Relaxed surfaces of Bi7Te5 (P-3m1)

Miller indices refer to the conventional cell with roughly a = 4.5 Å, c = 23.9 Å. A slab's termination, or an adsorbate's site, needn't be the most stable one. Unless it was free, the lattice is the bulk crystal's, which may come from another functional.

A (10-14) slab (28 Bi and 20 Te atoms), relaxed in r2SCAN+D4:
48
Lattice="4.4114 0 0 0 29.214 0 0 0 24.6319" pbc="T T F"
Te 2.206 13.44 7.084
Bi 0 11.493 7.335
Te 0 25.756 7.33
Te 2.206 8.808 7.385
Bi 0 6.434 7.494
Te 0 21.246 7.477
Bi 0 16.361 7.576
Bi 2.206 23.72 7.638
Te 2.206 4.326 7.672
Bi 2.206 18.474 7.822
Bi 2.206 28.527 7.803
Bi 0 1.42 7.903
Bi 2.206 9.126 10.291
Te 0 11.278 10.312
Bi 0 21.266 10.378
Te 0 6.687 10.537
Bi 0 16.133 10.572
Te 2.206 23.522 10.575
Bi 2.206 4.276 10.708
Bi 2.206 14.067 10.721
Te 2.206 19.007 10.715
Te 0 2.119 10.804
Bi 0 26.263 10.839
Bi 2.206 28.344 10.809
Te 2.206 9.11 13.828
Bi 0 12.098 13.823
Bi 2.206 14.18 13.793
Bi 0 6.953 13.924
Te 0 21.436 13.917
Bi 0 26.375 13.911
Te 2.206 4.542 14.095
Te 0 16.921 14.057
Bi 2.206 24.31 14.06
Bi 0 2.103 14.341
Bi 2.206 19.177 14.254
Te 2.206 29.165 14.319
Bi 2.206 9.809 16.729
Bi 0 11.915 16.829
Bi 0 21.969 16.81
Te 0 6.902 16.96
Bi 0 16.723 16.993
Bi 2.206 4.795 17.138
Bi 2.206 24.082 17.056
Te 0 2.42 17.247
Te 2.206 19.196 17.155
Te 2.206 14.686 17.302
Bi 2.206 28.949 17.297
Te 0 27.002 17.548

A (0001) slab (7 Bi and 5 Te atoms), relaxed in r2SCAN+D4 with the first 6 atoms held:
12
Lattice="4.4114 0 0 -2.2057 3.8204 0 0 0 36.6343" pbc="T T F"
Bi 2.206 1.273 13.033
Te 0 2.547 14.758
Bi 0 0 17.482
Bi 2.206 1.273 19.146
Te 0 2.547 21.6
Bi 0 0 23.443
Te 2.206 1.273 7.252
Bi 0 2.547 8.947
Te 0 0 10.995
Te 2.206 1.273 25.28
Bi 0 2.547 27.754
Bi 0 0 29.426

A (11-27) slab (42 Bi and 30 Te atoms), relaxed in r2SCAN+D4 with the first 31 atoms held:
72
Lattice="7.6407 0 0 3.8204 29.2972 0 0 0 26.8367" pbc="T T F"
Bi 6.367 25.974 11.231
Bi 7.641 13.769 11.449
Te 1.273 1.569 11.67
Te 6.367 18.432 11.745
Te 7.641 5.93 11.779
Te 5.094 22.726 11.813
Te 6.367 10.292 11.888
Bi 3.82 27.389 12.109
Bi 5.094 15.184 12.326
Bi 6.367 3.035 12.578
Bi 3.82 19.998 12.716
Bi 5.094 7.664 12.854
Bi 10.188 24.812 13.106
Bi 3.82 12.607 13.323
Te 5.094 0.407 13.544
Te 2.547 17.269 13.619
Te 3.82 4.768 13.653
Te 8.914 21.564 13.687
Te 2.547 9.129 13.762
Bi 7.641 26.227 13.983
Bi 8.914 14.022 14.201
Bi 2.547 1.872 14.453
Bi 7.641 18.835 14.591
Bi 1.273 6.501 14.728
Bi 6.367 23.649 14.98
Bi 7.641 11.444 15.198
Te 5.094 28.542 15.419
Te 7.641 3.606 15.528
Te 6.367 16.107 15.494
Te 6.367 7.967 15.637
Te 5.094 20.402 15.562
Bi 8.86 11.402 7.561
Te 1.269 3.928 7.946
Bi 7.556 15.702 7.863
Te 7.771 8.717 7.959
Te 6.482 20.848 8.037
Te 6.409 12.852 8.111
Bi 6.575 5.29 8.947
Bi 5.449 17.579 8.956
Bi 4.022 22.232 9.116
Bi 5.144 9.989 9.248
Bi 10.043 26.721 9.491
Bi 3.882 14.985 9.562
Te 8.907 24.024 9.564
Te 5.14 2.802 9.676
Te 3.887 7.267 9.924
Te 2.654 19.73 9.863
Te 2.554 11.526 10.197
Bi 2.56 4.108 10.534
Bi 8.966 16.317 10.478
Bi 7.882 28.484 10.583
Bi 7.629 21.217 10.741
Bi 1.308 8.779 10.859
Bi 3.789 25.121 15.844
Bi 5.076 12.804 16.082
Bi 6.279 0.762 16.327
Bi 4.921 5.432 16.402
Bi 3.851 17.606 16.423
Bi 3.543 10.266 16.671
Bi 10.052 22.688 17.037
Te 8.986 27.401 17.269
Te 3.71 2.158 17.439
Te 2.507 6.696 17.399
Te 8.909 19.037 17.428
Te 2.541 14.875 17.642
Bi 9.094 12.096 17.78
Bi 7.283 24.305 17.772
Bi 6.543 28.759 17.963
Bi 7.567 16.531 18.133
Bi 6.105 20.73 18.373
Bi 4.598 23.163 19.185
Te 5 18.167 19.277
